Relaxed structures from a DFT study of the reaction O-H* + Hf(MeCp)2Me(OMe) → O-Hf(MeCp)2(OMe)* + CH4 (first ligand exchange) on hydroxylated α-Al2O3(0001), with 15.3 bridging OH per nm²

They can include metastable forms and reference structures, such as a clean host or a free molecule. Learned potentials proposed many of the starting structures, and made any amorphous part.

A slab (Al49C13H37HfO85), relaxed in r2SCAN+rVV10 with the first 35 atoms held:
185
Lattice="12.5758 0 0 -6.2879 10.891 0 0 0 27.5" pbc="T T F"
Al 0.001 0 6
Al 8.085 1.556 6
Al 3.594 3.112 6
Al -0.897 4.668 6
Al 7.187 6.224 6
Al 2.696 7.78 6
Al -1.796 9.335 6
O 11.002 0.59 6.137
O 1.299 1.069 6.137
O 3.871 1.453 6.137
O 6.511 2.146 6.137
O 9.383 2.625 6.137
O -0.621 3.009 6.137
O 2.019 3.702 6.137
O 4.892 4.181 6.137
O 7.464 4.565 6.137
O -2.472 5.258 6.137
O 0.401 5.737 6.137
O 2.972 6.121 6.137
O 5.612 6.814 6.137
O -4.091 7.293 6.137
O -1.519 7.677 6.137
O 1.121 8.369 6.137
O 3.994 8.848 6.137
O 6.565 9.233 6.137
O -3.37 9.925 6.137
O -0.498 10.404 6.137
O 2.074 10.789 6.137
Al 5.391 1.038 7.002
Al 0.899 2.594 7.002
Al 8.984 4.149 7.002
Al 4.492 5.705 7.002
Al 0.001 7.261 7.002
Al -4.491 8.817 7.002
Al 3.594 10.373 7.002
Al 2.693 0.519 7.281
Al 10.781 2.076 7.283
Al 6.289 3.632 7.281
Al 1.796 5.187 7.282
Al -2.693 6.741 7.281
Al 5.392 8.298 7.28
Al 0.899 9.855 7.278
O 4.277 0.066 8.283
O 6.788 0.562 8.278
O 9.592 0.932 8.276
O -0.216 1.623 8.275
O 2.298 2.113 8.278
O 5.105 2.489 8.284
O 7.867 3.176 8.284
O 10.382 3.672 8.28
O 0.615 4.045 8.281
O 3.378 4.733 8.284
O 5.89 5.224 8.279
O 8.702 5.6 8.276
O -1.11 6.289 8.283
O 1.402 6.785 8.28
O 4.208 7.153 8.276
O 6.97 7.842 8.278
O -3.092 8.337 8.274
O -0.281 8.717 8.282
O 2.476 9.404 8.278
O 4.99 9.896 8.273
O -4.775 10.267 8.275
Al -0.001 0.001 9.149
Al 8.084 1.556 9.147
Al 3.585 3.11 9.149
Al 2.702 7.782 9.145
Al -1.8 9.329 9.147
Al -0.894 4.664 9.162
Al 7.191 6.222 9.151
Al 5.384 1.044 9.605
Al 0.883 2.595 9.618
Al 8.994 4.152 9.612
Al 4.491 5.705 9.614
Al 0 7.259 9.615
Al -4.496 8.815 9.613
Al 3.6 10.378 9.601
O 3.801 8.732 10.444
O 8.35 0.126 10.467
O 11.178 0.496 10.452
O 1.109 0.958 10.454
O 3.869 1.671 10.475
O 6.691 2.022 10.485
O 9.21 2.516 10.465
O -0.623 3.23 10.477
O 2.204 3.589 10.467
O 4.708 4.066 10.473
O 7.467 4.795 10.452
O -2.285 5.149 10.471
O 0.222 5.634 10.472
O 2.971 6.339 10.473
O 5.794 6.698 10.47
O 8.306 7.189 10.468
O -1.516 7.908 10.457
O 1.313 8.264 10.471
O 6.559 9.452 10.45
O -3.178 9.812 10.459
O -0.675 10.326 10.481
Al 2.669 0.502 11.38
Al 6.3 3.637 11.36
Al 1.799 5.184 11.404
Al -2.682 6.746 11.4
Al 5.397 8.293 11.408
Al 0.903 9.862 11.362
Al 10.768 2.042 11.467
Al 12.551 0.007 11.714
Al 8.143 1.606 11.712
Al 3.566 3.121 11.715
Al -0.916 4.673 11.732
Al 7.169 6.248 11.722
Al 2.682 7.789 11.71
Al -1.805 9.363 11.719
H 3.204 9.908 12.271
O -0.236 8.949 12.527
O 5.121 9.779 12.492
O -4.774 10.413 12.542
H 4.631 0.736 12.644
O -0.402 1.523 12.625
O 2.426 2 12.587
H 0.35 2.14 12.632
O 5.114 2.605 12.62
O 7.653 3.134 12.562
O -2.042 3.551 12.605
H 8.389 3.768 12.59
O 0.632 4.226 12.579
O 3.184 4.642 12.631
O 6.028 5.1 12.597
O 8.707 5.77 12.577
O -1.313 6.204 12.623
O 1.551 6.7 12.623
O 4.2 7.343 12.592
O 6.757 7.749 12.626
O -2.908 8.231 12.619
O 2.389 9.443 12.559
O -2.26 10.875 12.629
O 9.571 1.117 12.693
H 3.927 5.268 12.663
H -0.549 6.802 12.66
H 7.474 8.4 12.679
O 7.109 0.499 12.809
H 6.311 1.001 13.021
H 6.425 4.847 13.435
H 4.858 9.815 13.435
H 2.711 1.747 13.467
H 5.185 3.047 13.47
H -1.747 3.231 13.46
H 0.779 4.463 13.495
H 8.86 6.053 13.479
H 1.903 6.438 13.478
H 4.365 7.663 13.481
H -2.532 7.978 13.468
H -0.137 9.042 13.48
H -4.609 10.587 13.468
Hf 8.805 0.255 14.402
H 1.398 8.825 14.363
H 9.043 3.419 14.479
H -0.964 10.256 14.715
O 4.075 9.989 14.837
H -0.731 1.785 14.973
H 6.678 2.382 15.205
C 8.892 2.644 15.209
C 1.056 9.348 15.251
H 5.748 8.937 15.389
C -0.32 9.777 15.444
C 7.645 2.092 15.587
H -1.031 3.356 15.727
C -1.197 2.28 15.832
C 5.01 9.625 15.819
C 9.913 1.988 15.929
H 5.544 10.499 16.206
C 1.467 8.815 16.527
C 7.888 1.109 16.574
H -0.675 1.961 16.736
H 2.417 8.331 16.718
H 4.519 9.124 16.659
C 9.279 1.035 16.769
C -0.652 9.58 16.769
H 7.147 0.491 17.055
H -1.582 9.878 17.239
H 9.778 0.351 17.439
C 0.452 8.976 17.448
C 0.482 8.6 18.894
H -0.32 7.899 19.142
H 1.43 8.128 19.157
H 0.354 9.47 19.546

A slab (Al49C13H37HfO85), relaxed in r2SCAN+rVV10 with the first 35 atoms held:
185
Lattice="12.5758 0 0 -6.2879 10.891 0 0 0 27.5" pbc="T T F"
Al 0.001 0 6
Al 8.085 1.556 6
Al 3.594 3.112 6
Al -0.897 4.668 6
Al 7.187 6.224 6
Al 2.696 7.78 6
Al -1.796 9.335 6
O 11.002 0.59 6.137
O 1.299 1.069 6.137
O 3.871 1.453 6.137
O 6.511 2.146 6.137
O 9.383 2.625 6.137
O -0.621 3.009 6.137
O 2.019 3.702 6.137
O 4.892 4.181 6.137
O 7.464 4.565 6.137
O -2.472 5.258 6.137
O 0.401 5.737 6.137
O 2.972 6.121 6.137
O 5.612 6.814 6.137
O -4.091 7.293 6.137
O -1.519 7.677 6.137
O 1.121 8.369 6.137
O 3.994 8.848 6.137
O 6.565 9.233 6.137
O -3.37 9.925 6.137
O -0.498 10.404 6.137
O 2.074 10.789 6.137
Al 5.391 1.038 7.002
Al 0.899 2.594 7.002
Al 8.984 4.149 7.002
Al 4.492 5.705 7.002
Al 0.001 7.261 7.002
Al -4.491 8.817 7.002
Al 3.594 10.373 7.002
Al 2.693 0.519 7.281
Al 10.781 2.076 7.283
Al 6.289 3.632 7.28
Al 1.796 5.187 7.282
Al -2.694 6.741 7.281
Al 5.392 8.298 7.28
Al 0.899 9.855 7.278
O 4.277 0.066 8.283
O 6.788 0.562 8.278
O 9.592 0.932 8.276
O -0.216 1.623 8.275
O 2.298 2.114 8.278
O 5.105 2.489 8.284
O 7.867 3.176 8.285
O 10.382 3.672 8.28
O 0.615 4.045 8.281
O 3.378 4.733 8.284
O 5.89 5.224 8.28
O 8.702 5.6 8.276
O -1.111 6.289 8.282
O 1.402 6.785 8.28
O 4.208 7.153 8.276
O 6.97 7.842 8.278
O -3.092 8.337 8.274
O -0.281 8.717 8.282
O 2.476 9.404 8.278
O 4.99 9.896 8.273
O -4.775 10.267 8.275
Al -0.001 0.001 9.149
Al 8.084 1.556 9.147
Al 3.585 3.11 9.149
Al 2.702 7.782 9.145
Al -1.8 9.329 9.147
Al -0.894 4.664 9.162
Al 7.191 6.222 9.151
Al 5.384 1.045 9.605
Al 0.883 2.595 9.618
Al 8.995 4.152 9.612
Al 4.491 5.705 9.614
Al 0 7.259 9.615
Al -4.496 8.815 9.613
Al 3.6 10.378 9.6
O 3.801 8.732 10.444
O 8.349 0.126 10.467
O 11.178 0.496 10.452
O 1.11 0.958 10.454
O 3.869 1.672 10.476
O 6.691 2.022 10.486
O 9.21 2.516 10.466
O -0.623 3.23 10.477
O 2.204 3.589 10.467
O 4.708 4.066 10.473
O 7.468 4.794 10.452
O -2.285 5.149 10.471
O 0.222 5.634 10.472
O 2.971 6.339 10.473
O 5.794 6.698 10.469
O 8.306 7.189 10.467
O -1.517 7.908 10.456
O 1.313 8.264 10.471
O 6.559 9.452 10.45
O -3.179 9.812 10.459
O -0.675 10.327 10.481
Al 2.669 0.502 11.379
Al 6.3 3.637 11.36
Al 1.799 5.184 11.404
Al -2.682 6.746 11.4
Al 5.397 8.292 11.407
Al 0.902 9.861 11.361
Al 10.769 2.042 11.467
Al 12.552 0.007 11.714
Al 8.143 1.605 11.712
Al 3.566 3.122 11.715
Al -0.916 4.673 11.732
Al 7.169 6.248 11.722
Al 2.682 7.789 11.71
Al -1.805 9.363 11.718
H 3.202 9.909 12.27
O -0.236 8.948 12.527
O 5.122 9.778 12.492
O -4.773 10.413 12.542
H 4.631 0.735 12.643
O -0.402 1.523 12.625
O 2.426 2 12.588
H 0.349 2.14 12.633
O 5.114 2.605 12.62
O 7.653 3.133 12.563
O -2.042 3.551 12.605
H 8.39 3.768 12.592
O 0.632 4.226 12.579
O 3.184 4.642 12.631
O 6.029 5.1 12.597
O 8.707 5.77 12.578
O -1.313 6.205 12.622
O 1.552 6.7 12.623
O 4.2 7.343 12.592
O 6.758 7.749 12.626
O -2.908 8.231 12.619
O 2.388 9.443 12.56
O -2.26 10.875 12.629
O 9.571 1.116 12.694
H 3.927 5.269 12.663
H -0.549 6.802 12.659
H 7.475 8.4 12.678
O 7.109 0.499 12.809
H 6.312 1.002 13.022
H 6.425 4.847 13.435
H 4.855 9.815 13.434
H 2.712 1.747 13.467
H 5.186 3.046 13.471
H -1.743 3.229 13.459
H 0.777 4.464 13.495
H 8.859 6.056 13.479
H 1.904 6.438 13.477
H 4.366 7.662 13.481
H -2.532 7.979 13.468
H -0.14 9.043 13.48
H -4.609 10.588 13.468
Hf 8.805 0.252 14.402
H 1.394 8.826 14.363
H 9.053 3.415 14.483
H -0.967 10.261 14.709
O 4.074 9.985 14.836
H -0.723 1.761 14.985
H 6.684 2.386 15.207
C 8.9 2.639 15.212
C 1.05 9.349 15.251
H 5.794 8.993 15.354
C -0.325 9.783 15.44
C 7.651 2.091 15.589
H -1.021 3.34 15.721
C -1.19 2.265 15.837
C 5.012 9.613 15.812
C 9.918 1.979 15.931
H 5.49 10.488 16.264
C 1.457 8.818 16.528
C 7.889 1.106 16.574
H 4.535 9.034 16.609
H -0.673 1.956 16.745
H 2.406 8.334 16.723
C 9.28 1.028 16.77
C -0.66 9.589 16.766
H 7.146 0.491 17.055
H -1.59 9.891 17.233
H 9.775 0.34 17.44
C 0.442 8.985 17.448
C 0.475 8.627 18.898
H -0.364 7.982 19.172
H 1.396 8.101 19.153
H 0.413 9.513 19.539

A slab (Al49C13H37HfO85), relaxed in r2SCAN+rVV10 with the first 35 atoms held:
185
Lattice="12.5758 0 0 -6.2879 10.891 0 0 0 27.5" pbc="T T F"
Al 0.001 0 6
Al 8.085 1.556 6
Al 3.594 3.112 6
Al -0.897 4.668 6
Al 7.187 6.224 6
Al 2.696 7.78 6
Al -1.796 9.335 6
O 11.002 0.59 6.137
O 1.299 1.069 6.137
O 3.871 1.453 6.137
O 6.511 2.146 6.137
O 9.383 2.625 6.137
O -0.621 3.009 6.137
O 2.019 3.702 6.137
O 4.892 4.181 6.137
O 7.464 4.565 6.137
O -2.472 5.258 6.137
O 0.401 5.737 6.137
O 2.972 6.121 6.137
O 5.612 6.814 6.137
O -4.091 7.293 6.137
O -1.519 7.677 6.137
O 1.121 8.369 6.137
O 3.994 8.848 6.137
O 6.565 9.233 6.137
O -3.37 9.925 6.137
O -0.498 10.404 6.137
O 2.074 10.788 6.137
Al 5.39 1.038 7.002
Al 0.899 2.594 7.002
Al 8.984 4.149 7.002
Al 4.492 5.705 7.002
Al 0.001 7.261 7.002
Al -4.49 8.817 7.002
Al 3.594 10.373 7.002
Al 2.695 0.518 7.281
Al 10.781 2.075 7.281
Al 6.29 3.631 7.281
Al 1.795 5.186 7.282
Al -2.694 6.742 7.28
Al 5.391 8.299 7.28
Al 0.899 9.855 7.279
O 4.278 0.069 8.283
O 6.789 0.561 8.28
O 9.599 0.932 8.277
O -0.214 1.621 8.28
O 2.299 2.119 8.284
O 5.109 2.493 8.284
O 7.869 3.176 8.28
O 10.384 3.668 8.28
O 0.616 4.044 8.283
O 3.375 4.731 8.288
O 5.886 5.222 8.279
O 8.7 5.598 8.277
O -1.117 6.291 8.277
O 1.399 6.784 8.276
O 4.203 7.153 8.279
O 6.971 7.844 8.276
O -3.091 8.339 8.275
O -0.284 8.714 8.279
O 2.477 9.402 8.278
O 4.994 9.894 8.275
O -4.772 10.268 8.276
Al 7.188 6.22 9.147
Al 2.691 7.781 9.143
Al 8.089 1.557 9.151
Al 3.599 3.108 9.155
Al -0.904 4.669 9.161
Al -1.798 9.335 9.151
Al -6.282 10.888 9.151
Al 5.392 1.037 9.615
Al 0.897 2.589 9.611
Al 8.984 4.151 9.618
Al 4.487 5.71 9.612
Al -0.013 7.269 9.605
Al -4.487 8.814 9.611
Al 3.597 10.375 9.607
O 0.204 5.637 10.441
O 3.814 8.738 10.447
O 8.364 0.123 10.459
O 11.191 0.475 10.463
O 1.121 0.96 10.461
O 3.875 1.685 10.465
O 6.692 2.035 10.474
O 9.197 2.516 10.465
O -0.608 3.228 10.475
O 2.2 3.597 10.492
O 4.686 4.091 10.498
O 7.457 4.783 10.459
O -2.283 5.135 10.474
O 2.959 6.331 10.474
O 5.801 6.702 10.45
O 8.303 7.182 10.459
O -1.525 7.903 10.461
O 1.307 8.254 10.468
O 6.57 9.457 10.456
O -3.178 9.813 10.461
O -0.674 10.296 10.471
Al 1.739 5.191 11.342
Al 2.709 0.512 11.382
Al 10.78 2.064 11.387
Al 6.291 3.629 11.394
Al -2.698 6.727 11.397
Al 5.407 8.301 11.383
Al 0.917 9.857 11.38
Al 12.565 0.014 11.724
Al 8.066 1.576 11.725
Al 3.566 3.145 11.734
Al 7.154 6.245 11.712
Al 2.724 7.805 11.706
Al -1.801 9.335 11.72
Al -0.883 4.655 11.756
O 4.247 7.315 12.518
O 6.94 0.436 12.609
O 9.604 1.089 12.57
O -0.406 1.545 12.61
O 2.454 1.998 12.59
H 0.334 2.174 12.596
O 5.097 2.677 12.589
O 7.659 3.093 12.63
O -2.029 3.521 12.611
O 6.034 5.107 12.602
O 8.669 5.758 12.573
O -1.376 6.171 12.56
O 1.566 6.702 12.64
H 0.716 7.188 12.633
O 6.77 7.769 12.607
O -2.953 8.227 12.599
H 7.526 8.379 12.635
O -0.247 8.845 12.582
O 2.286 9.316 12.607
O 5.139 9.782 12.592
O -4.754 10.438 12.56
O -2.203 10.861 12.625
H 4.838 0.584 12.656
H 8.407 3.715 12.661
O 0.647 4.379 12.681
O 3.126 4.702 12.723
H 3.887 5.319 12.711
H 3.039 9.932 12.659
H 7.33 0.168 13.445
H 2.818 1.698 13.425
H -1.642 3.239 13.444
H 6.446 4.833 13.426
H -0.918 6.468 13.362
H 9.763 1.356 13.475
H 5.29 2.926 13.493
H 8.813 6.03 13.479
H 4.423 7.45 13.455
H -2.657 8.014 13.486
H -0.109 9.155 13.479
H 5.446 9.491 13.455
H -4.579 10.622 13.482
Hf 1.492 5.18 14.384
H 0.841 2.062 14.474
H 4.928 5.861 14.48
H 2.708 7.512 14.466
O -0.035 6.39 14.819
H 3.385 2.799 15.119
C 1.144 2.805 15.192
H -2.05 6.483 15.224
H -1.736 4.178 15.303
C 4.404 6.309 15.311
C 3.066 6.884 15.279
C 2.465 3.196 15.523
H 11.048 2.442 15.584
C -1.078 6.748 15.672
C -1.246 3.436 15.941
H -1.072 7.829 15.856
C 0.244 3.572 15.961
H 1.216 8.725 16.194
C 2.385 4.192 16.521
H -1.022 6.243 16.641
C 4.868 6.36 16.609
C 2.816 7.361 16.62
C 1.023 4.432 16.777
H -1.664 3.555 16.942
H 3.214 4.711 16.974
H 5.804 5.949 16.964
C 1.633 8.17 17.04
C 3.893 7.018 17.414
H 0.821 7.557 17.446
H 0.646 5.16 17.481
H 1.905 8.889 17.815
H 3.988 7.23 18.472

A slab (Al49C13H37HfO85), relaxed in r2SCAN+rVV10 with the first 35 atoms held:
185
Lattice="12.5758 0 0 -6.2879 10.891 0 0 0 27.5" pbc="T T F"
Al 0.001 0 6
Al 8.085 1.556 6
Al 3.594 3.112 6
Al -0.897 4.668 6
Al 7.187 6.224 6
Al 2.696 7.78 6
Al -1.796 9.335 6
O 11.002 0.59 6.137
O 1.299 1.069 6.137
O 3.871 1.453 6.137
O 6.511 2.146 6.137
O 9.383 2.625 6.137
O -0.621 3.009 6.137
O 2.019 3.702 6.137
O 4.892 4.181 6.137
O 7.464 4.565 6.137
O -2.472 5.258 6.137
O 0.401 5.737 6.137
O 2.972 6.121 6.137
O 5.612 6.814 6.137
O -4.091 7.293 6.137
O -1.519 7.677 6.137
O 1.121 8.369 6.137
O 3.994 8.848 6.137
O 6.565 9.233 6.137
O -3.37 9.925 6.137
O -0.498 10.404 6.137
O 2.074 10.788 6.137
Al 5.39 1.038 7.002
Al 0.899 2.594 7.002
Al 8.984 4.149 7.002
Al 4.492 5.705 7.002
Al 0.001 7.261 7.002
Al -4.49 8.817 7.002
Al 3.594 10.373 7.002
Al 2.694 0.522 7.286
Al 10.78 2.072 7.28
Al 6.288 3.629 7.283
Al 1.801 5.184 7.282
Al -2.696 6.743 7.276
Al 5.391 8.299 7.28
Al 0.9 9.857 7.277
O 4.276 0.071 8.278
O 6.79 0.558 8.274
O 9.599 0.93 8.278
O -0.216 1.621 8.277
O 2.296 2.128 8.3
O 5.11 2.498 8.295
O 7.87 3.174 8.281
O 10.377 3.668 8.272
O 0.619 4.048 8.291
O 3.382 4.723 8.289
O 5.889 5.22 8.285
O 8.698 5.598 8.276
O -1.123 6.291 8.269
O 1.397 6.782 8.275
O 4.209 7.152 8.275
O 6.973 7.844 8.276
O -3.09 8.341 8.272
O -0.284 8.714 8.277
O 2.476 9.397 8.277
O 4.993 9.893 8.276
O -4.774 10.27 8.275
Al -0.916 4.664 9.14
Al 7.191 6.223 9.147
Al 2.698 7.778 9.145
Al -1.8 9.344 9.143
Al 0.003 0 9.154
Al 8.087 1.547 9.151
Al 3.605 3.109 9.201
Al 5.388 1.043 9.619
Al 0.899 2.593 9.621
Al 8.974 4.139 9.611
Al 4.5 5.703 9.609
Al -0.015 7.283 9.587
Al -4.491 8.818 9.607
Al 3.597 10.365 9.613
O -0.633 3.227 10.449
O 0.158 5.648 10.423
O 2.967 6.305 10.441
O 8.367 0.109 10.464
O 11.19 0.469 10.468
O 1.11 0.961 10.46
O 3.87 1.688 10.467
O 6.709 2.032 10.461
O 9.201 2.513 10.468
O 2.23 3.631 10.528
O 4.678 4.111 10.543
O 7.463 4.783 10.464
O -2.3 5.134 10.467
O 5.813 6.7 10.455
O 8.313 7.184 10.453
O -1.521 7.902 10.454
O 1.31 8.227 10.472
O 3.811 8.726 10.451
O 6.569 9.454 10.456
O -3.18 9.814 10.454
O -0.669 10.295 10.46
Al 1.684 5.221 11.255
Al 2.706 0.525 11.375
Al 10.784 2.058 11.385
Al 6.295 3.63 11.389
Al -2.687 6.74 11.376
Al 5.41 8.293 11.392
Al 0.924 9.827 11.387
Al 12.56 0.002 11.734
Al 8.067 1.569 11.725
Al -0.941 4.669 11.728
Al 7.192 6.247 11.712
Al 2.73 7.757 11.717
Al -1.808 9.349 11.703
Al 3.578 3.191 11.871
O 2.399 1.981 12.548
O 5.169 2.606 12.515
O 0.637 4.241 12.486
O 6.965 0.416 12.62
H 4.845 0.602 12.564
O 9.609 1.094 12.568
O -0.413 1.535 12.627
H 0.352 2.136 12.609
O 7.665 3.096 12.634
O -2.038 3.539 12.626
O 6.037 5.141 12.596
O 8.723 5.76 12.563
O -1.321 6.207 12.611
O 1.665 6.553 12.56
H -0.573 6.826 12.646
O 4.273 7.344 12.563
O 6.805 7.769 12.605
O -2.93 8.224 12.603
H 7.555 8.386 12.623
O -0.271 8.865 12.572
O 2.291 9.27 12.619
O 5.129 9.766 12.586
O -4.75 10.421 12.553
O -2.195 10.876 12.595
H 8.419 3.708 12.663
H 4.534 6.417 12.68
H 3.055 9.87 12.664
O 3.312 4.35 13.335
H 7.381 0.137 13.44
H 5.358 2.832 13.424
H -1.626 3.249 13.445
H 0.85 4.155 13.43
H 2.059 6.175 13.353
H -2.527 7.937 13.426
H 5.397 9.402 13.433
H 9.778 1.345 13.475
H 2.535 1.799 13.479
H 6.347 4.895 13.469
H 8.88 6.034 13.466
H -0.162 9.229 13.451
H -4.569 10.607 13.473
H 4.196 1.206 14.332
H 3.326 7.343 14.436
H 0.647 7.739 14.695
H 0.043 6.106 14.802
H 6.116 2.931 15.15
O 1.212 3.672 15.103
C 4.165 1.823 15.216
Hf 3.118 4.248 15.265
C 3.132 6.793 15.344
H 1.278 1.141 15.378
C 0.536 6.895 15.374
H -0.619 2.826 15.466
C 5.172 2.73 15.645
C 0.11 3.493 15.946
C 1.873 6.496 15.908
H -3.985 10.711 15.962
H 5.208 6.441 16.08
C 1.984 0.847 16.161
C 3.172 1.752 16.211
H -0.385 4.445 16.168
C 4.144 6.311 16.22
H -0.129 7.18 16.193
H 0.395 3.034 16.9
C 4.802 3.207 16.915
H 1.44 0.845 17.106
C 2.112 5.834 17.142
C 3.552 2.633 17.252
C 3.497 5.769 17.355
H 5.386 3.879 17.52
H 1.349 5.477 17.819
H 2.994 2.811 18.161
H 3.972 5.348 18.225
